Relaxed structures: Fm-3m Cs2ZrCl6(110) on F-43m InP(110)

1 cell of Cs2ZrCl6(110) on 3 of InP(110), with [1-10] along [1-1-2]; the film is strained by −1.2% and −1.2% in the plane and +1.0% along its normal. The learned potential PET-MAD placed the film on the substrate, for up to three pairs of terminations. DFT then relaxed up to 6 Å on each side of the interface, with the rest of the substrate held and the rest of the film rigid, and the same atoms of each slab alone.

The interface (30 Cl, 10 Cs, 33 In, 33 P and 5 Zr atoms), relaxed in r2SCAN+rVV10:
111
Lattice="4.162 5.886 0 -8.3241 5.886 0 0 0 56" pbc="T T F"
P -2.083 4.235 7.089
P 2.079 4.235 7.089
P -2.083 10.121 7.089
In -4.165 5.468 7.75
In -0.003 5.468 7.75
In -4.165 11.354 7.75
In -2.078 2.93 9.31
In -6.24 8.816 9.31
In -2.078 8.816 9.31
P 0.002 1.466 9.41
P -4.16 7.352 9.41
P 0.002 7.352 9.41
P -2.08 4.383 11.443
P 2.082 4.383 11.443
P -2.08 10.269 11.443
In -4.16 5.865 11.503
In 0.002 5.865 11.503
In -4.16 11.752 11.503
P 0 1.472 13.549
In -2.081 2.943 13.549
In 2.081 2.943 13.549
P -4.162 7.357 13.549
P 0 7.357 13.549
In -2.081 8.829 13.549
In 0 0 15.631
P -6.243 4.414 15.631
P -2.081 4.415 15.631
P 2.081 4.415 15.631
In -4.162 5.886 15.631
In 0 5.886 15.631
P 0 1.472 17.712
In -2.081 2.943 17.712
In 2.081 2.943 17.712
P -4.162 7.357 17.712
P 0 7.357 17.712
In -2.081 8.829 17.712
In 0 0 19.793
P -6.243 4.414 19.793
P -2.081 4.415 19.793
P 2.081 4.415 19.793
In -4.162 5.886 19.793
In 0 5.886 19.793
P 0 1.472 21.874
In -2.081 2.943 21.874
In 2.081 2.943 21.874
P -4.162 7.357 21.874
P 0 7.357 21.874
In -2.081 8.829 21.874
In -4.163 5.867 23.931
In 0.015 5.851 23.907
In -0.01 0.01 23.962
P -2.075 4.379 24.003
P 2.092 4.377 23.983
P -2.097 10.292 23.951
P 0.013 7.402 25.945
P -4.183 7.359 26.02
P 0.017 1.442 26.097
In 2.063 2.966 26.146
In -2.092 8.823 26.051
In -2.044 2.943 26.167
In -0.024 5.557 27.619
In -4.19 5.456 27.669
In -4.108 11.37 27.865
P 2.016 4.309 28.325
P -2.039 9.994 28.287
P -2.066 4.299 28.376
Cl -7.169 6.69 30.403
Cl -4.547 9.398 30.934
Cs 0.489 3.77 32.099
Cl -5.609 3.995 32.329
Zr -3.592 11.116 32.356
Cl 2.638 6.547 32.457
Cs -3.445 6.711 32.511
Cl -6.675 6.837 33.935
Cl -2.378 3.843 34.301
Cl -0.403 6.716 34.282
Cl -4.394 9.791 34.287
Cl 0.658 3.865 36.027
Cs 2.826 6.745 36.047
Cs -1.383 9.738 36.035
Zr -1.351 5.276 36.058
Cl -3.385 6.696 36.073
Cl -2.367 3.86 37.807
Cl -0.352 6.702 37.806
Cl -6.591 6.697 37.973
Cl -4.452 9.748 37.975
Cs 0.71 3.813 39.733
Cs -3.432 6.748 39.734
Cl 2.867 6.699 39.732
Cl -1.429 9.745 39.734
Zr -3.442 11.168 39.733
Cl -6.595 6.702 41.492
Cl -4.448 9.746 41.492
Cl -2.371 3.862 41.66
Cl -0.348 6.697 41.658
Cl 0.649 3.852 43.401
Zr -1.36 5.283 43.405
Cl -3.374 6.708 43.403
Cs 2.838 6.729 43.441
Cs -1.393 9.72 43.44
Cl -2.358 3.87 45.184
Cl -0.36 6.693 45.182
Cl -6.616 6.669 45.37
Cl -4.43 9.763 45.373
Cs 0.804 3.749 47.019
Cs -3.519 6.808 47.03
Cl 2.862 6.705 47.129
Cl -1.422 9.732 47.126
Zr -3.441 11.164 47.205
Cl -6.57 6.737 48.857
Cl -4.47 9.702 48.861

The strained slab of Fm-3m Cs2ZrCl6(110) alone (30 Cl, 10 Cs and 5 Zr atoms), relaxed in r2SCAN+rVV10:
45
Lattice="4.162 5.886 0 -8.3241 5.886 0 0 0 32" pbc="T T F"
Cl -6.546 6.733 6.887
Cl -4.455 9.69 6.886
Zr -3.42 11.154 8.531
Cl 2.882 6.699 8.633
Cl -1.398 9.723 8.633
Cs 0.82 3.744 8.726
Cs -3.494 6.795 8.721
Cl -6.59 6.669 10.376
Cl -4.412 9.752 10.375
Cl -2.339 3.856 10.552
Cl -0.337 6.685 10.551
Cl 0.677 3.843 12.329
Zr -1.338 5.272 12.328
Cl -3.354 6.699 12.328
Cs 2.862 6.717 12.295
Cs -1.375 9.711 12.295
Cl -2.345 3.851 14.075
Cl -0.33 6.693 14.075
Cl -6.569 6.688 14.241
Cl -4.43 9.738 14.244
Cs 0.731 3.804 16.001
Cs -3.41 6.739 16.003
Cl 2.888 6.69 16.001
Cl -1.408 9.736 16.002
Zr -3.42 11.159 16.001
Cl -6.573 6.693 17.76
Cl -4.426 9.737 17.76
Cl -2.349 3.852 17.929
Cl -0.326 6.688 17.927
Cl 0.67 3.843 19.669
Zr -1.339 5.274 19.674
Cl -3.352 6.699 19.671
Cs 2.86 6.72 19.709
Cs -1.371 9.711 19.709
Cl -2.336 3.861 21.452
Cl -0.339 6.684 21.45
Cl -6.594 6.66 21.639
Cl -4.409 9.754 21.642
Cs 0.826 3.74 23.288
Cs -3.497 6.799 23.298
Cl 2.884 6.696 23.397
Cl -1.401 9.722 23.395
Zr -3.42 11.155 23.474
Cl -6.549 6.728 25.126
Cl -4.449 9.693 25.129
